Relaxed structures from a DFT study of the reaction O-H* + O-WF5* → (O)2WF4* + HF (later ligand exchange; following O-H* + WF6 → O-WF5* + HF; the grafted W is bonded to one O of the surface) on amorphous SiO2 with 4.1 OH per nm²

They can include metastable forms and reference structures, such as a clean host or a free molecule. Learned potentials proposed many of the starting structures, and made any amorphous part.

A slab (F5H11O60Si29W), relaxed in r2SCAN+rVV10 with the first 34 atoms held:
106
Lattice="12.0481 0 0 -0.1842 12.0409 0 0 0 25" pbc="T T F"
H 6.495 8.504 6
H 1.397 2.37 6.221
H 5.891 4.253 6.189
H 11.44 11.547 6.235
O 0.269 11.591 6.618
O 0.771 2.226 6.933
O 8.161 3.645 7.092
H 10.633 4.226 7.212
Si 6.606 3.958 7.436
Si 6.571 8.685 7.449
Si 0.771 0.764 7.654
O 7.192 10.182 7.744
H 2.94 4.14 7.884
Si 9.444 3.98 8.027
O 5.941 2.668 8.148
O 7.549 7.546 8.092
O 5.076 8.57 8.086
O 2.237 0.405 8.21
O 6.488 5.182 8.481
O 9.145 0.083 8.704
O 11.695 0.874 8.784
O 9.067 5.368 8.81
O 3.884 10.753 8.875
O 9.703 2.679 8.951
Si 7.654 6.183 8.968
Si 7.948 10.878 9.001
Si 3.326 0.06 9.347
Si 10.2 1.178 9.301
Si 4.285 9.267 9.312
O 8.806 9.659 9.647
O 2.968 8.441 9.835
O 6.863 11.426 10.101
O 5.329 9.28 10.562
O 2.308 11.819 10.685
Si 3.007 4.293 9.337
O 2.99 5.888 9.479
O 4.474 1.164 9.662
Si 5.368 2.515 9.674
O 4.383 3.747 9.987
O 1.802 3.592 10.17
O 7.317 6.427 10.531
Si 2.847 7.026 10.585
O 6.526 2.619 10.83
O 10.342 1.079 10.903
Si 9.215 9.46 11.202
O 1.41 6.812 11.313
O 10.716 9.965 11.431
O 11.733 3.246 11.586
O 4.137 7.031 11.581
Si 1.3 3.31 11.69
O 9.01 7.952 11.713
Si 7.117 11.471 11.702
O 9.055 3.156 11.79
Si 10.459 2.325 11.942
Si 4.964 8.404 11.913
Si 7.618 2.426 12.021
Si 7.657 7.083 11.963
Si 2.02 0.291 12.142
O 7.95 0.847 12.072
O 8.206 10.357 12.093
O 1.975 1.923 12.228
O 0.334 11.805 12.35
O 6.414 8.008 12.487
O 1.676 4.585 12.654
Si 11.452 10.559 12.739
O 5.875 11.274 12.717
Si 1.171 6.13 12.771
O 3.963 9.256 12.849
O 7.932 6.034 13.149
O 0.311 9.323 13.256
O 2.776 11.631 13.265
O 10.715 1.766 13.427
O 11.69 6.166 13.362
O 7.182 2.745 13.557
O 1.947 7.162 13.771
O 10.337 11.148 13.776
Si 3.379 10.287 13.955
Si 1.184 8.496 14.346
H 8.023 10.304 14.43
Si 5.979 11.225 14.365
Si 10.361 0.585 14.476
Si 8.208 6.407 14.727
O 9.65 7.203 14.749
Si 11.162 6.726 14.805
O 7.156 10.21 14.843
O 6.289 0.682 14.926
O 8.826 0.908 14.903
Si 7.458 1.783 14.852
O 2.291 9.522 14.887
O 4.589 10.669 14.937
H 7.002 8.283 15.148
F 0.608 3.329 15.282
O 7.065 7.34 15.358
O 0.081 7.898 15.379
O 8.481 5.1 15.596
O 11.371 0.461 15.714
H 7.878 4.353 15.746
O 11.345 5.49 15.895
O 7.338 2.783 16.128
H 11.493 1.121 16.399
F 10.293 3.081 16.387
W 11.854 4.009 16.809
H 7.753 2.517 16.951
F 1.406 4.723 17.364
F 0.319 2.394 17.622
F 11.071 4.535 18.39

A slab (F5H11O60Si29W), relaxed in r2SCAN+rVV10 with the first 34 atoms held:
106
Lattice="12.0481 0 0 -0.1842 12.0409 0 0 0 25" pbc="T T F"
H 6.495 8.504 6
H 1.397 2.37 6.221
H 5.891 4.253 6.189
H 11.44 11.547 6.235
O 0.269 11.591 6.618
O 0.771 2.226 6.933
O 8.161 3.645 7.092
H 10.633 4.226 7.212
Si 6.606 3.958 7.436
Si 6.571 8.685 7.449
Si 0.771 0.764 7.654
O 7.192 10.182 7.744
H 2.94 4.14 7.884
Si 9.444 3.98 8.027
O 5.941 2.668 8.148
O 7.549 7.546 8.092
O 5.076 8.57 8.086
O 2.237 0.405 8.21
O 6.488 5.182 8.481
O 9.145 0.083 8.704
O 11.695 0.874 8.784
O 9.067 5.368 8.81
O 3.884 10.753 8.875
O 9.703 2.679 8.951
Si 7.654 6.183 8.968
Si 7.948 10.878 9.001
Si 3.326 0.06 9.347
Si 10.2 1.178 9.301
Si 4.285 9.267 9.312
O 8.806 9.659 9.647
O 2.968 8.441 9.835
O 6.863 11.426 10.101
O 5.329 9.28 10.562
O 2.308 11.819 10.685
Si 3.007 4.293 9.333
O 3.004 5.889 9.461
O 4.474 1.163 9.661
Si 5.364 2.516 9.669
O 4.38 3.746 9.988
O 1.8 3.595 10.163
O 7.319 6.434 10.53
Si 2.852 7.02 10.572
O 6.526 2.623 10.817
O 10.336 1.087 10.904
Si 9.207 9.468 11.209
O 1.409 6.798 11.283
O 10.697 9.994 11.463
O 11.732 3.253 11.576
O 4.14 7.024 11.572
Si 1.3 3.309 11.682
O 9.007 7.961 11.722
Si 7.107 11.477 11.702
O 9.043 3.166 11.787
Si 10.452 2.341 11.934
Si 4.964 8.397 11.91
Si 7.607 2.434 12.014
Si 7.66 7.08 11.967
Si 2.017 0.289 12.143
O 7.936 0.854 12.072
O 8.195 10.363 12.099
O 1.973 1.922 12.221
O 0.332 11.809 12.362
O 6.41 7.995 12.497
O 1.687 4.582 12.645
Si 1.174 6.127 12.745
O 5.864 11.27 12.715
O 3.957 9.246 12.844
Si 11.436 10.581 12.774
O 7.948 6.015 13.134
O 11.694 6.154 13.327
O 0.27 9.332 13.296
O 2.772 11.621 13.264
O 10.704 1.792 13.421
O 7.134 2.76 13.537
O 1.943 7.173 13.733
O 10.346 11.192 13.83
Si 3.367 10.271 13.951
Si 1.168 8.481 14.347
H 8.001 10.276 14.406
Si 5.964 11.208 14.362
Si 10.315 0.641 14.487
Si 8.241 6.306 14.724
Si 7.38 1.803 14.837
Si 11.194 6.65 14.804
O 9.675 7.105 14.778
O 7.145 10.204 14.846
O 6.245 0.67 14.924
O 8.773 0.973 14.876
O 2.278 9.509 14.884
O 4.578 10.644 14.936
H 6.987 8.135 15.187
F 0.796 3.223 15.265
O 7.091 7.2 15.405
O 0.09 7.844 15.382
O 8.534 4.954 15.519
O 11.255 0.63 15.789
H 7.876 4.309 15.826
O 11.452 5.383 15.836
O 7.199 2.789 16.118
H 11.2 1.367 16.404
F 1.941 5.313 16.413
W 0.483 4.244 16.778
H 7.023 2.402 16.978
F 11.13 3.071 17.183
F 1.658 3.121 17.673
F 0.159 5.102 18.374

A slab (F5H11O60Si29W), relaxed in r2SCAN+rVV10 with the first 34 atoms held:
106
Lattice="12.0481 0 0 -0.1842 12.0409 0 0 0 25" pbc="T T F"
H 6.495 8.504 6
H 1.397 2.37 6.221
H 5.891 4.253 6.189
H 11.44 11.547 6.236
O 0.269 11.59 6.618
O 0.771 2.226 6.933
O 8.161 3.645 7.092
H 10.634 4.226 7.212
Si 6.606 3.958 7.436
Si 6.571 8.685 7.449
Si 0.771 0.764 7.654
O 7.192 10.182 7.744
H 2.94 4.14 7.884
Si 9.444 3.98 8.027
O 5.941 2.668 8.148
O 7.549 7.546 8.092
O 5.076 8.57 8.086
O 2.237 0.405 8.21
O 6.488 5.182 8.481
O 9.145 0.083 8.704
O 11.695 0.874 8.784
O 9.067 5.368 8.81
O 3.884 10.753 8.875
O 9.703 2.679 8.951
Si 7.654 6.183 8.968
Si 7.948 10.878 9
Si 3.326 0.06 9.346
Si 10.2 1.178 9.301
Si 4.285 9.267 9.312
O 8.806 9.659 9.647
O 2.968 8.441 9.835
O 6.863 11.426 10.101
O 5.329 9.28 10.562
O 2.308 11.819 10.685
Si 3.006 4.29 9.33
O 3.006 5.886 9.462
O 4.474 1.164 9.662
Si 5.365 2.518 9.67
O 4.377 3.745 9.988
O 1.796 3.586 10.152
O 7.346 6.424 10.544
Si 2.852 7.02 10.568
O 6.53 2.65 10.809
O 10.356 1.088 10.901
Si 9.197 9.486 11.213
O 1.406 6.797 11.273
O 10.694 9.999 11.448
O 11.746 3.247 11.594
O 4.131 7.03 11.579
Si 1.314 3.297 11.676
O 9.013 7.977 11.74
Si 7.105 11.498 11.708
O 9.064 3.185 11.759
Si 10.457 2.34 11.931
Si 4.959 8.403 11.912
O 7.964 0.875 12.004
Si 7.626 2.448 11.992
Si 7.667 7.097 11.974
Si 2.013 0.286 12.138
O 8.18 10.372 12.099
O 1.99 1.916 12.22
O 0.323 11.816 12.33
O 6.404 7.995 12.488
O 1.714 4.572 12.631
Si 1.172 6.104 12.721
Si 11.458 10.568 12.749
O 5.858 11.358 12.736
O 3.972 9.251 12.864
O 7.962 6.087 13.199
O 11.683 6.101 13.288
O 0.299 9.315 13.253
O 2.733 11.6 13.269
O 10.677 1.793 13.428
O 7.19 2.77 13.519
O 1.921 7.135 13.74
O 10.41 11.158 13.845
Si 3.348 10.266 13.964
Si 1.14 8.451 14.333
Si 5.908 11.358 14.391
Si 10.305 0.603 14.461
O 8.715 0.772 14.731
Si 7.46 1.831 14.844
Si 11.296 6.445 14.838
Si 8.136 6.474 14.777
O 2.265 9.466 14.884
O 7.124 10.405 14.912
O 4.542 10.717 14.935
H 7.976 10.859 14.943
O 6.198 0.819 14.951
H 7.353 8.713 14.987
F 1.012 2.923 15.126
O 9.733 6.51 15.067
O 0.019 7.797 15.328
O 7.393 7.784 15.283
O 7.484 5.299 15.711
O 11.171 0.652 15.812
O 11.904 5.215 15.758
H 7.636 3.698 16.026
F 2.461 4.924 16.002
O 7.678 2.726 16.143
H 6.762 5.629 16.253
H 11.089 1.395 16.417
W 0.969 4.027 16.609
F 11.567 3.039 17.246
F 2.1 2.835 17.455
F 0.952 5.02 18.16

A slab (F5H11O60Si29W), relaxed in r2SCAN+rVV10 with the first 34 atoms held:
106
Lattice="12.0481 0 0 -0.1842 12.0409 0 0 0 25" pbc="T T F"
H 6.495 8.504 6
H 1.397 2.37 6.221
H 5.891 4.253 6.189
H 11.44 11.547 6.236
O 0.269 11.591 6.618
O 0.771 2.226 6.933
O 8.161 3.645 7.092
H 10.633 4.226 7.212
Si 6.606 3.958 7.436
Si 6.571 8.685 7.449
Si 0.771 0.764 7.654
O 7.192 10.182 7.744
H 2.94 4.14 7.884
Si 9.444 3.98 8.027
O 5.941 2.668 8.148
O 7.549 7.546 8.092
O 5.076 8.57 8.086
O 2.237 0.405 8.21
O 6.488 5.182 8.481
O 9.145 0.083 8.704
O 11.695 0.874 8.784
O 9.067 5.368 8.81
O 3.884 10.753 8.875
O 9.703 2.679 8.951
Si 7.654 6.183 8.968
Si 7.948 10.878 9.001
Si 3.326 0.06 9.347
Si 10.2 1.178 9.301
Si 4.285 9.267 9.312
O 8.806 9.659 9.647
O 2.968 8.441 9.835
O 6.863 11.426 10.101
O 5.329 9.28 10.562
O 2.308 11.819 10.685
Si 3.015 4.296 9.332
O 3.003 5.891 9.466
O 4.471 1.166 9.661
Si 5.367 2.515 9.672
O 4.388 3.75 9.987
O 1.811 3.59 10.161
O 7.317 6.426 10.531
Si 2.85 7.022 10.578
O 6.521 2.618 10.829
O 10.339 1.086 10.903
Si 9.208 9.466 11.209
O 1.411 6.79 11.296
O 11.729 3.266 11.546
O 10.701 9.978 11.473
O 4.137 7.028 11.577
Si 1.296 3.306 11.673
O 9.005 7.956 11.713
Si 7.111 11.478 11.703
O 9.041 3.171 11.769
Si 10.452 2.354 11.915
Si 4.962 8.402 11.912
Si 7.611 2.433 12.021
Si 7.655 7.083 11.964
Si 2.013 0.28 12.144
O 7.945 0.854 12.075
O 8.198 10.364 12.096
O 1.951 1.913 12.222
O 0.334 11.786 12.367
O 6.412 8.006 12.487
O 1.68 4.567 12.653
O 5.865 11.279 12.712
Si 1.175 6.116 12.759
O 3.96 9.251 12.849
Si 11.435 10.562 12.788
O 7.936 6.037 13.15
O 0.257 9.311 13.33
O 2.769 11.621 13.268
O 10.719 1.819 13.406
O 11.699 6.136 13.351
O 7.178 2.762 13.555
O 1.951 7.161 13.743
O 10.346 11.192 13.835
Si 3.373 10.276 13.958
Si 1.176 8.465 14.368
Si 5.972 11.236 14.36
Si 10.376 0.657 14.476
H 8.037 10.365 14.478
Si 8.213 6.409 14.728
Si 11.181 6.646 14.815
O 9.678 7.157 14.761
O 7.154 10.23 14.844
O 6.288 0.695 14.91
O 8.837 0.956 14.904
Si 7.451 1.804 14.856
O 2.288 9.501 14.888
O 4.586 10.671 14.934
H 7.035 8.312 15.133
O 7.09 7.371 15.35
O 0.114 7.802 15.409
O 8.435 5.093 15.599
O 11.401 0.668 15.71
H 7.797 4.375 15.745
O 11.314 5.368 15.858
H 11.731 1.495 16.074
O 7.316 2.778 16.148
F 0.528 3.143 16.593
H 7.881 2.588 16.903
F 10.081 3.209 16.97
W 11.449 4.398 17.405
F 0.865 5.38 17.93
F 10.25 5.493 18.259
F 11.638 3.477 19.002

A slab (F5H11O60Si29W), relaxed in r2SCAN+rVV10 with the first 34 atoms held:
106
Lattice="12.0481 0 0 -0.1842 12.0409 0 0 0 25" pbc="T T F"
H 6.495 8.504 6
H 1.397 2.37 6.221
H 5.891 4.253 6.189
H 11.44 11.547 6.236
O 0.269 11.591 6.618
O 0.771 2.226 6.933
O 8.161 3.645 7.092
H 10.633 4.226 7.212
Si 6.606 3.958 7.436
Si 6.571 8.685 7.449
Si 0.771 0.764 7.654
O 7.192 10.182 7.744
H 2.94 4.14 7.884
Si 9.444 3.98 8.027
O 5.941 2.668 8.148
O 7.549 7.546 8.092
O 5.076 8.57 8.086
O 2.237 0.405 8.21
O 6.488 5.182 8.481
O 9.145 0.083 8.704
O 11.695 0.874 8.784
O 9.067 5.368 8.81
O 3.884 10.753 8.875
O 9.703 2.679 8.951
Si 7.654 6.183 8.968
Si 7.948 10.878 9.001
Si 3.326 0.06 9.347
Si 10.2 1.178 9.301
Si 4.285 9.267 9.312
O 8.806 9.659 9.647
O 2.968 8.441 9.835
O 6.863 11.426 10.101
O 5.329 9.28 10.562
O 2.308 11.819 10.685
Si 3.015 4.296 9.332
O 3.002 5.891 9.467
O 4.471 1.166 9.661
Si 5.367 2.516 9.672
O 4.388 3.751 9.987
O 1.811 3.59 10.161
O 7.317 6.425 10.532
Si 2.85 7.022 10.579
O 6.521 2.618 10.829
O 10.339 1.086 10.903
Si 9.208 9.465 11.208
O 1.411 6.79 11.298
O 11.728 3.266 11.546
O 10.702 9.976 11.472
O 4.137 7.029 11.577
Si 1.296 3.306 11.673
O 9.005 7.955 11.713
Si 7.112 11.479 11.703
O 9.042 3.171 11.771
Si 10.452 2.353 11.916
Si 4.963 8.403 11.912
Si 7.611 2.433 12.021
Si 7.655 7.083 11.964
Si 2.013 0.28 12.143
O 7.946 0.854 12.074
O 8.198 10.363 12.096
O 1.951 1.913 12.222
O 0.334 11.785 12.366
O 6.412 8.006 12.487
O 1.678 4.567 12.654
O 5.866 11.281 12.713
Si 1.174 6.116 12.76
O 3.961 9.252 12.849
Si 11.436 10.56 12.786
O 7.934 6.038 13.152
O 0.259 9.31 13.327
O 2.769 11.622 13.268
O 10.721 1.818 13.405
O 11.698 6.137 13.352
O 7.177 2.76 13.555
O 1.951 7.159 13.745
O 10.347 11.19 13.833
Si 3.374 10.276 13.958
Si 1.176 8.465 14.368
Si 5.972 11.239 14.362
Si 10.376 0.653 14.473
H 8.035 10.363 14.474
Si 8.211 6.414 14.73
Si 11.179 6.649 14.815
O 9.676 7.162 14.761
O 7.154 10.232 14.845
O 6.287 0.698 14.912
O 8.837 0.951 14.899
Si 7.453 1.803 14.857
O 2.287 9.502 14.888
O 4.585 10.673 14.934
H 7.034 8.318 15.136
O 7.088 7.376 15.35
O 0.113 7.804 15.408
O 8.432 5.098 15.603
O 11.399 0.664 15.71
H 7.793 4.379 15.743
O 11.31 5.372 15.859
H 11.729 1.492 16.072
O 7.329 2.774 16.152
F 0.526 3.142 16.567
H 7.931 2.605 16.883
F 10.081 3.216 16.979
W 11.463 4.398 17.4
F 0.887 5.373 17.91
F 10.278 5.491 18.275
F 11.671 3.467 18.99

A slab (F4H10O60Si29W), relaxed in r2SCAN+rVV10 with the first 34 atoms held:
104
Lattice="12.0481 0 0 -0.1842 12.0409 0 0 0 25" pbc="T T F"
H 6.495 8.504 6
H 1.397 2.37 6.221
H 5.891 4.253 6.189
H 11.44 11.547 6.235
O 0.269 11.591 6.618
O 0.771 2.226 6.933
O 8.161 3.645 7.092
H 10.633 4.226 7.212
Si 6.606 3.958 7.436
Si 6.571 8.685 7.449
Si 0.771 0.764 7.654
O 7.192 10.182 7.744
H 2.94 4.14 7.884
Si 9.444 3.98 8.027
O 5.941 2.668 8.148
O 7.549 7.546 8.092
O 5.076 8.57 8.086
O 2.237 0.405 8.21
O 6.488 5.182 8.481
O 9.145 0.083 8.704
O 11.695 0.874 8.784
O 9.067 5.368 8.81
O 3.884 10.753 8.875
O 9.703 2.679 8.951
Si 7.654 6.183 8.968
Si 7.948 10.878 9.001
Si 3.326 0.06 9.347
Si 10.2 1.178 9.301
Si 4.285 9.267 9.312
O 8.806 9.659 9.647
O 2.968 8.441 9.835
O 6.863 11.426 10.101
O 5.329 9.28 10.562
O 2.308 11.819 10.685
Si 2.995 4.283 9.328
O 2.941 5.877 9.482
O 4.466 1.17 9.66
Si 5.356 2.525 9.667
O 4.378 3.762 9.979
O 1.801 3.522 10.12
O 7.354 6.409 10.549
Si 2.821 7.025 10.579
O 6.513 2.642 10.812
O 10.351 1.095 10.888
Si 9.171 9.503 11.239
O 1.378 6.827 11.306
O 11.741 3.293 11.554
O 4.119 7.022 11.568
O 10.622 10.065 11.623
O 9.037 3.207 11.713
Si 1.315 3.291 11.653
O 9.006 7.983 11.731
Si 7.078 11.511 11.708
Si 10.443 2.39 11.856
Si 4.957 8.387 11.905
O 7.951 0.88 12.026
Si 7.613 2.457 11.992
Si 7.675 7.084 11.98
Si 2.012 0.267 12.146
O 8.126 10.366 12.112
O 1.95 1.897 12.215
O 0.344 11.76 12.4
O 6.399 7.97 12.482
O 1.776 4.577 12.559
O 5.821 11.374 12.721
Si 1.203 6.09 12.75
O 3.977 9.238 12.862
Si 11.432 10.59 12.918
O 7.996 6.094 13.216
O 10.666 1.772 13.306
O 2.76 11.595 13.268
O 11.763 6.001 13.421
O 0.18 9.285 13.444
O 7.185 2.805 13.515
O 1.962 7.152 13.732
Si 3.36 10.252 13.963
O 10.515 11.288 14.106
Si 1.156 8.41 14.409
Si 5.9 11.368 14.374
Si 10.276 0.78 14.483
F 0.626 3.115 14.668
O 8.702 0.872 14.794
Si 8.196 6.51 14.787
O 6.167 0.832 14.919
Si 7.39 1.89 14.864
O 2.277 9.465 14.891
O 7.144 10.449 14.887
O 4.556 10.697 14.936
H 7.985 10.919 14.93
Si 11.345 6.372 14.964
O 9.787 6.663 15.049
H 7.37 8.722 14.973
F 9.943 3.614 15.056
O 7.385 7.796 15.269
O 0.16 7.666 15.466
O 11.074 1.443 15.774
O 7.611 5.336 15.765
O 11.718 5.1 15.946
W 11.482 3.252 16.097
H 7.615 3.716 16.074
O 7.422 2.762 16.191
H 6.903 5.667 16.326
F 0.851 2.949 17.228
F 10.448 3.36 17.616

A slab (F4H10O60Si29W), relaxed in r2SCAN+rVV10 with the first 34 atoms held:
104
Lattice="12.0481 0 0 -0.1842 12.0409 0 0 0 25" pbc="T T F"
H 6.495 8.504 6
H 1.397 2.37 6.221
H 5.891 4.253 6.189
H 11.44 11.547 6.235
O 0.269 11.591 6.618
O 0.771 2.226 6.933
O 8.161 3.645 7.092
H 10.633 4.226 7.212
Si 6.606 3.958 7.436
Si 6.571 8.685 7.449
Si 0.771 0.764 7.654
O 7.192 10.182 7.744
H 2.94 4.14 7.884
Si 9.444 3.98 8.027
O 5.941 2.668 8.148
O 7.549 7.546 8.092
O 5.076 8.57 8.086
O 2.237 0.405 8.21
O 6.488 5.182 8.481
O 9.145 0.083 8.704
O 11.695 0.874 8.784
O 9.067 5.368 8.81
O 3.884 10.753 8.875
O 9.703 2.679 8.951
Si 7.654 6.183 8.968
Si 7.948 10.878 9.001
Si 3.326 0.06 9.347
Si 10.2 1.178 9.301
Si 4.285 9.267 9.312
O 8.806 9.659 9.647
O 2.968 8.441 9.835
O 6.863 11.426 10.101
O 5.329 9.28 10.562
O 2.308 11.819 10.685
Si 3.012 4.3 9.332
O 3.007 5.896 9.464
O 4.47 1.165 9.659
Si 5.363 2.516 9.666
O 4.382 3.749 9.986
O 1.803 3.609 10.165
O 7.325 6.404 10.543
Si 2.848 7.023 10.578
O 6.533 2.625 10.798
O 10.346 1.091 10.903
Si 9.204 9.471 11.212
O 1.408 6.793 11.296
O 10.692 9.989 11.487
O 11.731 3.271 11.559
O 4.133 7.032 11.581
Si 1.298 3.32 11.68
O 8.997 7.956 11.712
Si 7.112 11.487 11.702
O 9.048 3.18 11.762
Si 10.454 2.356 11.921
Si 4.957 8.406 11.912
Si 7.613 2.441 11.996
Si 7.652 7.082 11.967
Si 2.017 0.294 12.141
O 7.951 0.864 12.052
O 8.19 10.363 12.099
O 1.963 1.928 12.216
O 0.335 11.807 12.367
O 6.405 7.996 12.488
O 1.68 4.583 12.661
O 5.869 11.293 12.714
Si 1.182 6.134 12.768
O 3.962 9.264 12.845
Si 11.428 10.593 12.796
O 7.931 6.065 13.203
O 0.259 9.344 13.333
O 2.781 11.641 13.263
O 10.71 1.825 13.413
O 11.713 6.162 13.377
O 7.137 2.797 13.502
O 1.962 7.194 13.734
O 10.342 11.227 13.842
Si 3.387 10.298 13.953
Si 1.192 8.503 14.361
Si 5.971 11.274 14.365
Si 10.3 0.685 14.487
H 8.05 10.434 14.507
Si 8.253 6.577 14.72
O 9.697 7.333 14.654
O 8.753 1 14.847
Si 7.373 1.874 14.845
Si 11.183 6.737 14.811
O 6.234 0.737 14.895
O 2.301 9.533 14.887
O 7.165 10.279 14.859
O 4.599 10.671 14.933
H 7.059 8.439 15.212
O 7.122 7.483 15.382
O 0.143 7.851 15.417
O 8.485 5.29 15.73
O 11.258 0.696 15.78
O 11.082 5.516 15.899
H 7.194 3.748 16.028
O 7.2 2.794 16.144
H 11.15 1.423 16.398
F 10.032 3.151 16.496
W 9.768 4.903 17.072
F 9.58 6.601 17.777
F 8.405 4.34 18.182
F 11.031 4.579 18.381

A slab (F4H10O60Si29W), relaxed in r2SCAN+rVV10 with the first 34 atoms held:
104
Lattice="12.0481 0 0 -0.1842 12.0409 0 0 0 25" pbc="T T F"
H 6.495 8.504 6
H 1.397 2.37 6.221
H 5.891 4.253 6.189
H 11.44 11.547 6.235
O 0.269 11.591 6.618
O 0.771 2.226 6.933
O 8.161 3.645 7.092
H 10.633 4.226 7.212
Si 6.606 3.958 7.436
Si 6.571 8.685 7.449
Si 0.771 0.764 7.654
O 7.192 10.182 7.744
H 2.94 4.14 7.884
Si 9.444 3.98 8.027
O 5.941 2.668 8.148
O 7.549 7.546 8.092
O 5.076 8.57 8.086
O 2.237 0.405 8.21
O 6.488 5.182 8.481
O 9.145 0.083 8.704
O 11.695 0.874 8.784
O 9.067 5.368 8.81
O 3.884 10.753 8.875
O 9.703 2.679 8.951
Si 7.654 6.183 8.968
Si 7.948 10.878 9.001
Si 3.326 0.06 9.347
Si 10.2 1.178 9.301
Si 4.285 9.267 9.312
O 8.806 9.659 9.647
O 2.968 8.441 9.835
O 6.863 11.426 10.101
O 5.329 9.28 10.562
O 2.308 11.819 10.685
Si 3.009 4.3 9.333
O 3 5.896 9.468
O 4.471 1.166 9.66
Si 5.363 2.517 9.668
O 4.382 3.75 9.985
O 1.803 3.605 10.165
O 7.325 6.404 10.543
Si 2.845 7.025 10.582
O 6.527 2.627 10.809
O 10.346 1.09 10.902
Si 9.207 9.47 11.211
O 1.409 6.796 11.307
O 10.699 9.986 11.48
O 11.731 3.269 11.563
O 4.133 7.032 11.581
Si 1.299 3.32 11.682
O 9 7.956 11.707
Si 7.116 11.486 11.701
O 9.048 3.18 11.757
Si 10.453 2.354 11.92
Si 4.958 8.406 11.912
Si 7.615 2.442 12.001
Si 7.654 7.083 11.965
Si 2.018 0.294 12.141
O 7.95 0.864 12.052
O 8.196 10.365 12.097
O 1.964 1.927 12.218
O 0.336 11.806 12.367
O 6.407 7.999 12.486
O 1.681 4.581 12.662
O 5.872 11.29 12.714
Si 1.184 6.133 12.778
O 3.964 9.264 12.845
Si 11.437 10.583 12.789
O 7.935 6.07 13.201
O 0.275 9.337 13.318
O 2.783 11.641 13.262
O 10.7 1.819 13.411
O 11.718 6.159 13.393
O 7.161 2.79 13.517
O 1.968 7.19 13.744
O 10.351 11.21 13.839
Si 3.386 10.297 13.953
Si 1.196 8.5 14.362
Si 5.97 11.269 14.362
Si 10.312 0.668 14.48
H 8.057 10.455 14.54
O 9.701 7.345 14.649
Si 8.254 6.589 14.715
O 8.759 0.959 14.847
Si 7.39 1.855 14.841
Si 11.182 6.74 14.825
O 6.232 0.734 14.897
O 2.301 9.535 14.888
O 7.165 10.282 14.866
O 4.598 10.672 14.934
H 7.065 8.451 15.203
O 7.124 7.495 15.376
O 0.141 7.864 15.419
O 8.511 5.314 15.728
O 11.279 0.681 15.766
O 11.09 5.535 15.925
O 7.236 2.851 16.088
H 11.228 1.452 16.338
F 10.05 3.123 16.363
H 7.169 2.499 16.977
W 9.748 4.843 17.033
F 9.511 6.466 17.884
F 8.455 4.122 18.155
F 11.056 4.477 18.3

A slab (F4H10O60Si29W), relaxed in r2SCAN+rVV10 with the first 34 atoms held:
104
Lattice="12.0481 0 0 -0.1842 12.0409 0 0 0 25" pbc="T T F"
H 6.495 8.504 6
H 1.397 2.37 6.221
H 5.891 4.253 6.189
H 11.44 11.547 6.236
O 0.269 11.59 6.618
O 0.771 2.226 6.933
O 8.161 3.645 7.092
H 10.634 4.226 7.212
Si 6.606 3.958 7.436
Si 6.571 8.685 7.449
Si 0.771 0.764 7.654
O 7.192 10.182 7.744
H 2.94 4.14 7.884
Si 9.444 3.98 8.027
O 5.941 2.668 8.148
O 7.549 7.546 8.092
O 5.076 8.57 8.086
O 2.237 0.405 8.21
O 6.488 5.182 8.481
O 9.145 0.083 8.704
O 11.695 0.874 8.784
O 9.067 5.368 8.81
O 3.884 10.753 8.875
O 9.703 2.679 8.951
Si 7.654 6.183 8.968
Si 7.948 10.878 9
Si 3.326 0.06 9.346
Si 10.2 1.178 9.301
Si 4.285 9.267 9.312
O 8.806 9.659 9.647
O 2.968 8.441 9.835
O 6.863 11.426 10.101
O 5.329 9.28 10.562
O 2.308 11.819 10.685
Si 3.009 4.3 9.333
O 2.999 5.896 9.468
O 4.47 1.166 9.66
Si 5.363 2.518 9.669
O 4.381 3.75 9.985
O 1.802 3.606 10.166
O 7.326 6.404 10.543
Si 2.845 7.024 10.582
O 6.527 2.626 10.809
O 10.346 1.09 10.902
Si 9.207 9.47 11.21
O 1.409 6.797 11.307
O 10.699 9.986 11.479
O 11.731 3.269 11.564
O 4.134 7.031 11.581
Si 1.298 3.32 11.682
O 9 7.956 11.707
Si 7.116 11.485 11.701
O 9.047 3.18 11.758
Si 10.452 2.355 11.92
Si 4.958 8.405 11.911
Si 7.614 2.441 12.001
Si 7.654 7.083 11.965
Si 2.018 0.294 12.141
O 7.951 0.864 12.052
O 8.197 10.365 12.097
O 1.964 1.928 12.218
O 0.337 11.807 12.367
O 6.407 7.999 12.486
O 1.68 4.582 12.663
O 5.873 11.288 12.714
Si 1.184 6.133 12.777
O 3.963 9.263 12.844
Si 11.437 10.584 12.788
O 7.935 6.07 13.203
O 0.276 9.337 13.316
O 2.784 11.642 13.262
O 10.7 1.819 13.411
O 11.717 6.161 13.391
O 7.159 2.788 13.517
O 1.968 7.19 13.744
O 10.351 11.21 13.839
Si 3.387 10.297 13.951
Si 1.197 8.502 14.361
Si 5.971 11.268 14.362
Si 10.312 0.668 14.481
H 8.058 10.451 14.541
O 9.7 7.348 14.649
Si 8.254 6.591 14.716
O 8.759 0.959 14.85
Si 7.391 1.855 14.843
Si 11.182 6.744 14.823
O 6.233 0.732 14.897
O 2.302 9.537 14.888
O 7.165 10.28 14.867
O 4.6 10.668 14.932
H 7.064 8.453 15.204
O 7.124 7.497 15.377
O 0.141 7.868 15.418
O 8.514 5.319 15.732
O 11.28 0.681 15.766
O 11.092 5.539 15.924
O 7.236 2.856 16.084
H 11.232 1.453 16.336
F 10.054 3.127 16.351
H 7.257 2.528 16.984
W 9.754 4.843 17.031
F 9.516 6.46 17.893
F 8.462 4.111 18.15
F 11.063 4.469 18.294
